Relaxed point defects in SiMgGa2N4 (Pmn21)

Each is one defect in a periodic cell, named by the atoms that it adds and removes. Nearby atoms may have rearranged, and its site needn't be the most stable one. Unless it was free, the lattice is the bulk crystal's, which may come from another functional.

One N vacancy (Ga32Mg16N63Si16, net moment 1 μB), relaxed in r2SCAN:
127
Lattice="-6.4032 0 10.1819 0 0 20.3637 12.8064 10.7741 -10.1819" pbc="T T T"
Ga 7.994 7.16 -5.099
Mg 9.606 9.915 -5.126
N 8.183 7.148 -3.148
N 9.607 10.041 -3.023
Mg 6.403 6.244 -2.585
Ga 8.015 8.99 -2.542
N 7.828 9.005 -0.597
N 6.403 6.113 -0.482
Ga 1.596 1.759 0.006
Mg 3.21 4.521 -0.024
Ga 4.818 7.165 0.009
Ga 7.989 7.165 0.009
Si 6.403 9.812 0.013
Mg 9.605 9.91 -0.032
N 6.403 9.739 1.759
N 1.776 1.794 1.944
N 4.639 7.181 1.952
N 8.167 7.181 1.952
N 3.285 4.681 2.067
N 9.603 10.057 2.069
Mg 0 0.892 2.515
Ga 1.612 3.696 2.463
Mg 6.403 6.249 2.513
Si 3.23 6.357 2.566
Ga 4.799 9.015 2.556
Ga 8.008 9.015 2.556
N 3.214 6.453 4.31
N 1.425 3.629 4.456
N 4.98 9.01 4.503
N 7.826 9.01 4.503
N 0 0.733 4.612
N 6.403 6.114 4.617
Mg 3.202 4.523 5.043
Ga -1.59 1.792 5.074
Ga 1.59 1.792 5.074
Si 0 4.424 5.073
Ga 4.821 7.167 5.11
Ga 7.986 7.167 5.11
Si 6.403 9.818 5.108
Mg 9.603 9.915 5.056
N 0 4.326 6.824
N 6.403 9.715 6.855
N -1.778 1.769 7.026
N 1.778 1.769 7.026
N 4.638 7.147 7.06
N 8.169 7.147 7.06
N 3.206 4.654 7.159
N 9.603 10.041 7.159
Mg 0 0.867 7.594
Si -3.198 0.96 7.643
Ga -1.608 3.608 7.631
Ga 1.608 3.608 7.631
Ga 4.794 8.994 7.646
Ga 8.013 8.994 7.646
Mg 6.403 6.236 7.656
Si 3.202 6.344 7.65
N -3.195 1.056 9.389
N 3.198 6.442 9.397
N -1.422 3.615 9.575
N 1.422 3.615 9.575
N 4.979 8.995 9.592
N 7.827 8.995 9.592
N 0 0.72 9.7
N 6.403 6.089 9.825
Ga -1.587 1.777 10.186
Ga 1.587 1.777 10.186
Si 0 4.422 10.189
Mg 3.194 4.521 10.158
Ga 4.789 7.165 10.214
Ga 8.018 7.165 10.214
Si 6.403 9.806 10.198
Mg 9.604 9.91 10.15
N 0 4.328 11.933
N 6.403 9.706 11.942
N -1.771 1.768 12.13
N 1.771 1.768 12.13
N 4.617 7.145 12.149
N 8.19 7.145 12.149
N 3.118 4.681 12.248
N 9.606 10.057 12.25
Mg 6.403 6.177 12.641
Mg 0 0.854 12.694
Si -3.203 0.977 12.738
Ga -1.588 3.604 12.742
Ga 1.588 3.604 12.742
Si 3.173 6.357 12.747
Ga 4.79 8.994 12.738
Ga 8.016 8.994 12.738
N -3.2 1.064 14.483
N 3.189 6.453 14.492
N -1.419 3.616 14.689
N 1.419 3.616 14.689
N 4.977 9.007 14.68
N 7.83 9.007 14.68
N 0 0.725 14.797
N 6.403 6.114 14.76
Mg 3.202 4.523 15.224
Ga -1.59 1.775 15.28
Ga 1.59 1.775 15.28
Si 0 4.427 15.297
Ga 4.812 7.16 15.265
Si 6.403 9.809 15.286
N 0 4.333 17.047
N 6.403 9.707 17.03
N -1.775 1.762 17.225
N 1.775 1.762 17.225
N 4.624 7.148 17.216
N 3.197 4.654 17.34
Mg 0 0.854 17.782
Si -3.206 0.96 17.825
Ga -1.609 3.602 17.822
Ga 1.609 3.602 17.822
Si 3.201 6.344 17.832
Ga 4.792 8.99 17.822
N -3.208 1.056 19.571
N 3.206 6.442 19.579
N -1.419 3.605 19.785
N 1.419 3.605 19.785
N 4.979 9.005 19.767
N 0 0.724 19.879
Ga -1.596 1.759 20.369
Si 0 4.388 20.434
N -1.776 1.794 22.308
Ga -1.612 3.696 22.827
Si -3.2 0.977 22.92
N -3.203 1.064 24.665
N -1.425 3.629 24.82
